Relaxed structures from a DFT study of pyrrole adsorbed on 4H-SiC(0001), with one OH on each top Si atom

They can include metastable forms and reference structures, such as a clean host or a free molecule. Learned potentials proposed many of the starting structures, and made any amorphous part.

A slab (C52H29NO12Si48), relaxed in r2SCAN+rVV10 with the first 36 atoms held:
142
Lattice="10.6518 0 0 -5.3259 9.2248 0 0 0 32" pbc="T T F"
H 0 0 5
H 5.326 0 5
H 2.663 1.538 5
H 7.989 1.538 5
H 0 3.075 5
H 5.326 3.075 5
H -2.663 4.613 5
H 2.663 4.613 5
H 0 6.15 5
H 5.326 6.15 5
H -2.663 7.688 5
H 2.663 7.688 5
C 0 0 6.098
C 5.326 0 6.098
C 2.663 1.537 6.098
C 7.989 1.537 6.098
C 0 3.075 6.098
C 5.326 3.075 6.098
C -2.663 4.612 6.098
C 2.663 4.612 6.098
C 0 6.15 6.098
C 5.326 6.15 6.098
C -2.663 7.687 6.098
C 2.663 7.687 6.098
Si 3.551 0 6.729
Si 8.877 0 6.729
Si 0.888 1.537 6.729
Si 6.213 1.537 6.729
Si -1.775 3.075 6.729
Si 3.551 3.075 6.729
Si 0.888 4.612 6.729
Si 6.213 4.612 6.729
Si -1.775 6.15 6.729
Si 3.551 6.15 6.729
Si -4.438 7.687 6.729
Si 0.888 7.687 6.729
C 3.551 0 8.616
C 8.877 0.001 8.618
C 0.888 1.536 8.617
C 6.215 1.536 8.617
C -1.775 3.076 8.617
C 3.551 3.076 8.616
C 0.888 4.611 8.617
C 6.214 4.611 8.617
C -1.775 6.151 8.617
C 3.551 6.151 8.616
C -4.438 7.687 8.617
C 0.888 7.686 8.617
Si 0 0 9.248
Si 2.664 1.538 9.245
Si 7.99 1.539 9.248
Si 0 3.072 9.247
Si 5.326 3.073 9.246
Si -2.663 4.614 9.246
Si 2.663 4.614 9.245
Si 0 6.148 9.246
Si 5.326 6.148 9.245
Si -2.663 7.689 9.246
Si 2.663 7.688 9.246
Si 0.001 9.223 9.246
C 2.664 1.54 11.126
C 7.991 1.541 11.133
C 0 3.07 11.132
C 5.327 3.07 11.129
C -2.663 4.616 11.129
C 2.664 4.617 11.127
C 0 6.146 11.129
C 5.327 6.146 11.128
C -2.663 7.692 11.13
C 2.663 7.69 11.129
C 0.001 9.22 11.128
C 5.325 9.222 11.133
Si 1.775 0.007 11.766
Si 7.102 0.004 11.764
Si 4.439 1.53 11.764
Si 9.764 1.533 11.774
Si 1.779 3.079 11.759
Si 7.102 3.08 11.765
Si -0.888 4.607 11.763
Si 4.439 4.606 11.761
Si -3.55 6.156 11.763
Si 1.775 6.154 11.765
Si -0.888 7.681 11.763
Si 4.438 7.681 11.763
C 1.787 3.089 13.642
C 1.78 0.018 13.659
C 7.107 0.013 13.654
C -0.882 1.526 13.678
C 4.444 1.52 13.655
C 7.107 3.09 13.657
C -0.884 4.6 13.653
C 4.445 4.596 13.651
C -3.546 6.167 13.655
C 1.78 6.163 13.659
C -0.883 7.672 13.653
C 4.443 7.67 13.652
Si 2.675 1.559 14.268
Si 7.995 1.553 14.276
Si 0.022 3.07 14.26
Si 5.337 3.056 14.261
Si -2.651 4.631 14.261
Si 2.677 4.626 14.263
Si 0.01 6.134 14.269
Si 5.337 6.129 14.261
Si -2.65 7.707 14.263
Si 2.675 7.703 14.262
Si 0.012 9.205 14.264
Si 5.337 9.203 14.269
O 2.78 1.628 15.916
O 8.022 1.613 15.927
O 5.438 2.979 15.913
O 0.242 3.069 15.885
O -2.546 4.706 15.91
O 2.815 4.686 15.908
O 0.109 6.083 15.916
O 5.427 6.054 15.912
O -2.551 7.779 15.914
O 2.792 7.777 15.911
O -5.241 9.08 15.922
O 0.113 9.13 15.913
H 7.196 1.986 16.281
H 4.632 2.622 16.319
H 7.308 5.074 16.322
H -0.693 5.748 16.345
H 4.635 5.656 16.309
H 1.985 8.112 16.332
H -3.35 8.155 16.315
H 4.666 8.557 16.263
H -0.686 8.762 16.322
H 2.008 2.028 16.351
H 1.992 4.912 16.366
H -0.513 3.035 16.491
H 9.347 1.163 17.705
N -0.791 1.78 18.316
H 8.424 3.353 18.445
H 1.042 0.706 18.472
C 0.514 1.62 18.686
C -1.222 3.034 18.663
C 0.923 2.782 19.302
C -0.176 3.679 19.286
H 1.898 2.961 19.725
H -0.206 4.674 19.699

A slab (C52H29NO12Si48), relaxed in r2SCAN+rVV10 with the first 36 atoms held:
142
Lattice="10.6518 0 0 -5.3259 9.2248 0 0 0 32" pbc="T T F"
H 0 0 5
H 5.326 0 5
H 2.663 1.538 5
H 7.989 1.538 5
H 0 3.075 5
H 5.326 3.075 5
H -2.663 4.613 5
H 2.663 4.613 5
H 0 6.15 5
H 5.326 6.15 5
H -2.663 7.688 5
H 2.663 7.688 5
C 0 0 6.098
C 5.326 0 6.098
C 2.663 1.537 6.098
C 7.989 1.537 6.098
C 0 3.075 6.098
C 5.326 3.075 6.098
C -2.663 4.612 6.098
C 2.663 4.612 6.098
C 0 6.15 6.098
C 5.326 6.15 6.098
C -2.663 7.687 6.098
C 2.663 7.687 6.098
Si 3.551 0 6.729
Si 8.877 0 6.729
Si 0.888 1.537 6.729
Si 6.213 1.537 6.729
Si -1.775 3.075 6.729
Si 3.551 3.075 6.729
Si 0.888 4.612 6.729
Si 6.213 4.612 6.729
Si -1.775 6.15 6.729
Si 3.551 6.15 6.729
Si -4.438 7.687 6.729
Si 0.888 7.687 6.729
C 3.55 0 8.617
C 8.877 0.001 8.617
C 0.888 1.536 8.616
C 6.213 1.536 8.617
C -1.776 3.076 8.617
C 3.551 3.076 8.616
C 0.888 4.611 8.617
C 6.214 4.611 8.617
C -1.775 6.151 8.617
C 3.552 6.151 8.617
C -4.438 7.686 8.618
C 0.888 7.687 8.616
Si 2.663 1.539 9.245
Si 7.989 1.539 9.246
Si 0 3.073 9.245
Si 5.326 3.073 9.246
Si -2.663 4.615 9.247
Si 2.663 4.614 9.246
Si 0.001 6.149 9.245
Si 5.327 6.148 9.248
Si -2.663 7.688 9.248
Si 2.663 7.689 9.246
Si -5.326 9.224 9.246
Si 0 9.223 9.246
C 2.663 1.541 11.128
C 7.989 1.541 11.129
C 0.001 3.07 11.127
C 5.326 3.071 11.129
C -2.663 4.617 11.132
C 2.664 4.617 11.129
C 0.001 6.147 11.126
C 5.327 6.146 11.133
C -2.664 7.689 11.133
C 2.664 7.692 11.128
C 0 9.22 11.13
C 5.326 9.222 11.129
Si 1.775 0.006 11.763
Si 7.101 0.006 11.763
Si 4.438 1.531 11.763
Si 9.764 1.533 11.765
Si 1.776 3.081 11.761
Si 7.101 3.08 11.763
Si -0.884 4.608 11.759
Si 4.439 4.607 11.765
Si -3.551 6.154 11.774
Si 1.775 6.157 11.763
Si -0.888 7.68 11.766
Si 4.439 7.682 11.764
C -0.876 4.598 13.642
C 1.78 0.017 13.652
C 7.106 0.015 13.653
C 4.443 1.52 13.655
C 9.768 1.524 13.659
C 1.782 3.091 13.652
C 7.105 3.087 13.653
C 4.444 4.597 13.656
C -3.545 6.161 13.678
C 1.781 6.167 13.655
C -0.884 7.669 13.659
C 4.444 7.674 13.653
Si 2.674 1.558 14.261
Si 7.999 1.553 14.269
Si 0.014 3.061 14.263
Si 5.338 3.056 14.261
Si -2.641 4.617 14.26
Si 2.674 4.631 14.261
Si 0.011 6.128 14.268
Si 5.332 6.134 14.275
Si -2.652 7.709 14.269
Si 2.675 7.707 14.264
Si -5.314 9.209 14.262
Si 0.012 9.205 14.263
O 2.764 1.633 15.912
O 8.098 1.604 15.916
O 0.152 3.001 15.908
O 5.443 2.981 15.91
O -2.422 4.618 15.885
O 2.775 4.708 15.913
O 0.117 6.059 15.916
O 5.358 6.073 15.927
O -2.579 7.83 15.922
O 2.775 7.782 15.913
O -5.197 9.134 15.911
O 0.112 9.132 15.914
H 7.297 1.94 16.346
H 1.972 2.03 16.309
H 4.645 2.612 16.321
H 1.969 5.066 16.319
H 4.532 5.7 16.28
H 1.977 8.149 16.322
H -3.325 8.351 16.264
H -0.687 8.757 16.316
H 4.647 8.8 16.332
H -0.672 2.775 16.366
H -0.656 5.659 16.351
H 7.475 4.651 16.49
H 6.673 6.517 17.708
N 7.188 5.899 18.317
H 5.754 4.323 18.441
H -1.633 6.975 18.478
C 6.759 4.643 18.66
C -2.159 6.06 18.689
C 7.805 3.998 19.282
C -1.749 4.896 19.302
H 7.776 3.001 19.692
H -0.774 4.717 19.725

A slab (C52H29NO12Si48), relaxed in r2SCAN+rVV10 with the first 36 atoms held:
142
Lattice="10.6518 0 0 -5.3259 9.2248 0 0 0 32" pbc="T T F"
H 0 0 5
H 5.326 0 5
H 2.663 1.538 5
H 7.989 1.538 5
H 0 3.075 5
H 5.326 3.075 5
H -2.663 4.613 5
H 2.663 4.613 5
H 0 6.15 5
H 5.326 6.15 5
H -2.663 7.688 5
H 2.663 7.688 5
C 0 0 6.098
C 5.326 0 6.098
C 2.663 1.537 6.098
C 7.989 1.537 6.098
C 0 3.075 6.098
C 5.326 3.075 6.098
C -2.663 4.612 6.098
C 2.663 4.612 6.098
C 0 6.15 6.098
C 5.326 6.15 6.098
C -2.663 7.687 6.098
C 2.663 7.687 6.098
Si 3.551 0 6.729
Si 8.877 0 6.729
Si 0.888 1.537 6.729
Si 6.213 1.537 6.729
Si -1.775 3.075 6.729
Si 3.551 3.075 6.729
Si 0.888 4.612 6.729
Si 6.213 4.612 6.729
Si -1.775 6.15 6.729
Si 3.551 6.15 6.729
Si -4.438 7.687 6.729
Si 0.888 7.687 6.729
C 3.551 0 8.617
C 8.877 0.001 8.617
C 0.888 1.536 8.616
C 6.213 1.536 8.617
C -1.776 3.076 8.617
C 3.55 3.076 8.617
C 0.888 4.611 8.617
C 6.213 4.611 8.617
C -1.775 6.151 8.617
C 3.551 6.151 8.617
C -4.438 7.686 8.618
C 0.888 7.686 8.616
Si 2.663 1.538 9.246
Si 7.989 1.539 9.246
Si 0 3.072 9.245
Si 5.325 3.073 9.246
Si -2.664 4.614 9.246
Si 2.663 4.614 9.246
Si 0 6.149 9.245
Si 5.327 6.148 9.247
Si -2.663 7.688 9.248
Si 2.663 7.689 9.246
Si -5.326 9.223 9.247
Si 0 9.223 9.247
C 2.663 1.541 11.129
C 7.989 1.541 11.129
C 0 3.069 11.127
C 5.325 3.07 11.128
C -2.663 4.617 11.13
C 2.663 4.617 11.129
C 0 6.147 11.127
C 5.327 6.145 11.131
C -2.664 7.69 11.132
C 2.663 7.692 11.128
C -0.001 9.22 11.13
C 5.326 9.221 11.13
Si 1.775 0.006 11.765
Si 7.101 0.006 11.764
Si 4.438 1.531 11.763
Si 9.764 1.532 11.766
Si 1.775 3.08 11.762
Si 7.101 3.079 11.762
Si -0.885 4.606 11.759
Si 4.438 4.606 11.764
Si -3.551 6.155 11.77
Si 1.775 6.156 11.763
Si -0.889 7.68 11.767
Si 4.438 7.682 11.764
C -0.879 4.597 13.642
C 1.782 0.015 13.657
C 7.106 0.015 13.654
C 4.443 1.522 13.656
C 9.769 1.522 13.661
C 1.78 3.09 13.653
C 7.104 3.088 13.652
C 4.442 4.596 13.654
C -3.546 6.163 13.669
C 1.78 6.167 13.656
C -0.883 7.67 13.662
C 4.443 7.673 13.653
Si 2.675 1.557 14.264
Si 7.999 1.555 14.27
Si 0.012 3.059 14.264
Si 5.338 3.058 14.262
Si -2.647 4.622 14.257
Si 2.674 4.63 14.261
Si 0.011 6.127 14.265
Si 5.332 6.131 14.272
Si -2.652 7.705 14.273
Si 2.675 7.707 14.264
Si -5.314 9.206 14.264
Si 0.013 9.207 14.261
O 2.773 1.637 15.914
O 8.092 1.613 15.917
O 0.143 3.007 15.911
O 5.449 2.99 15.911
O -2.446 4.636 15.883
O 2.773 4.707 15.912
O 0.093 6.041 15.917
O 5.39 6.069 15.917
O -2.577 7.809 15.929
O 2.769 7.784 15.914
O -5.198 9.123 15.913
O 0.11 9.136 15.913
H 1.975 2.014 16.317
H 7.303 1.99 16.337
H 4.647 2.645 16.331
H 1.968 5.072 16.312
H -0.66 5.553 16.296
H 4.588 5.681 16.301
H -3.393 8.204 16.283
H 1.981 8.183 16.316
H -0.71 8.808 16.312
H 4.652 8.767 16.329
H -0.681 2.787 16.372
H 7.451 4.773 16.477
H -1.865 6.877 18.106
H 6.44 6.114 18.427
N -2.085 5.987 18.523
C 7.295 5.494 18.636
C -1.177 5.005 18.808
H -0.117 5.197 18.762
C 7.393 4.174 19.022
C -1.879 3.865 19.131
H 6.563 3.513 19.217
H -1.448 2.921 19.425

A slab (C52H29NO12Si48), relaxed in r2SCAN+rVV10 with the first 36 atoms held:
142
Lattice="10.6518 0 0 -5.3259 9.2248 0 0 0 32" pbc="T T F"
H 0 0 5
H 5.326 0 5
H 2.663 1.538 5
H 7.989 1.538 5
H 0 3.075 5
H 5.326 3.075 5
H -2.663 4.613 5
H 2.663 4.613 5
H 0 6.15 5
H 5.326 6.15 5
H -2.663 7.688 5
H 2.663 7.688 5
C 0 0 6.098
C 5.326 0 6.098
C 2.663 1.537 6.098
C 7.989 1.537 6.098
C 0 3.075 6.098
C 5.326 3.075 6.098
C -2.663 4.612 6.098
C 2.663 4.612 6.098
C 0 6.15 6.098
C 5.326 6.15 6.098
C -2.663 7.687 6.098
C 2.663 7.687 6.098
Si 3.551 0 6.729
Si 8.877 0 6.729
Si 0.888 1.537 6.729
Si 6.213 1.537 6.729
Si -1.775 3.075 6.729
Si 3.551 3.075 6.729
Si 0.888 4.612 6.729
Si 6.213 4.612 6.729
Si -1.775 6.15 6.729
Si 3.551 6.15 6.729
Si -4.438 7.687 6.729
Si 0.888 7.687 6.729
C 3.551 0.002 8.617
C 8.877 0.002 8.616
C 0.888 1.537 8.617
C 6.214 1.537 8.617
C -1.775 3.076 8.617
C 3.551 3.076 8.616
C 0.888 4.611 8.617
C 6.214 4.612 8.617
C -1.775 6.151 8.617
C 3.551 6.151 8.617
C -4.438 7.687 8.617
C 0.888 7.686 8.617
Si 0 -0.001 9.246
Si 2.663 1.54 9.246
Si 7.989 1.539 9.247
Si 0 3.074 9.247
Si 5.326 3.074 9.246
Si -2.662 4.614 9.247
Si 2.664 4.613 9.245
Si 0 6.148 9.246
Si 5.326 6.149 9.246
Si -2.663 7.689 9.246
Si 2.663 7.69 9.245
Si 0.001 9.224 9.246
C 2.663 1.543 11.13
C 7.989 1.542 11.13
C 0 3.072 11.132
C 5.327 3.071 11.129
C -2.662 4.617 11.131
C 2.664 4.616 11.127
C 0 6.146 11.129
C 5.326 6.146 11.129
C -2.663 7.692 11.128
C 2.664 7.694 11.127
C 0.001 9.222 11.129
C 5.326 9.222 11.129
Si 1.776 0.007 11.763
Si 7.101 0.006 11.766
Si 4.439 1.532 11.764
Si 9.765 1.532 11.765
Si 1.775 3.083 11.765
Si 7.102 3.081 11.765
Si -0.888 4.607 11.769
Si 4.439 4.606 11.764
Si -3.55 6.157 11.764
Si 1.778 6.156 11.758
Si -0.888 7.683 11.762
Si 4.439 7.682 11.763
C 1.784 6.166 13.642
C 1.781 0.017 13.656
C 7.106 0.016 13.661
C -0.881 1.523 13.658
C 4.444 1.522 13.655
C 1.781 3.093 13.66
C 7.107 3.091 13.655
C -0.882 4.599 13.667
C 4.444 4.596 13.656
C -3.546 6.167 13.655
C -0.884 7.675 13.652
C 4.444 7.673 13.654
Si 2.676 1.556 14.261
Si 8.002 1.557 14.265
Si 0.013 3.059 14.272
Si 5.339 3.056 14.265
Si -2.654 4.632 14.273
Si 2.674 4.636 14.264
Si 0.017 6.139 14.255
Si 5.338 6.132 14.262
Si -2.65 7.706 14.262
Si 2.675 7.704 14.264
Si -5.314 9.206 14.264
Si 0.011 9.207 14.27
O 2.768 1.631 15.913
O 8.115 1.641 15.915
O 0.1 2.962 15.927
O 5.431 2.978 15.915
O -2.588 4.696 15.918
O 2.751 4.725 15.917
O 0.216 6.121 15.882
O 5.435 6.055 15.913
O -2.542 7.775 15.911
O 2.805 7.757 15.911
O -5.215 9.126 15.914
O 0.103 9.148 15.918
H 1.947 1.968 16.304
H 7.312 1.995 16.328
H -0.714 2.581 16.297
H 4.644 2.575 16.314
H 7.265 5.082 16.309
H 1.989 5.208 16.285
H 4.63 5.689 16.311
H -3.343 8.127 16.328
H -0.683 8.762 16.335
H 4.637 8.752 16.317
H 1.98 7.979 16.37
H -0.537 5.963 16.472
H 1.093 4.005 18.251
H -1.343 4.495 18.476
N 0.752 4.895 18.572
C -0.573 5.228 18.653
H 2.601 5.941 18.773
C 1.526 5.998 18.806
C -0.647 6.569 18.962
H -1.556 7.129 19.11
C 0.682 7.056 19.059
H 0.987 8.062 19.297
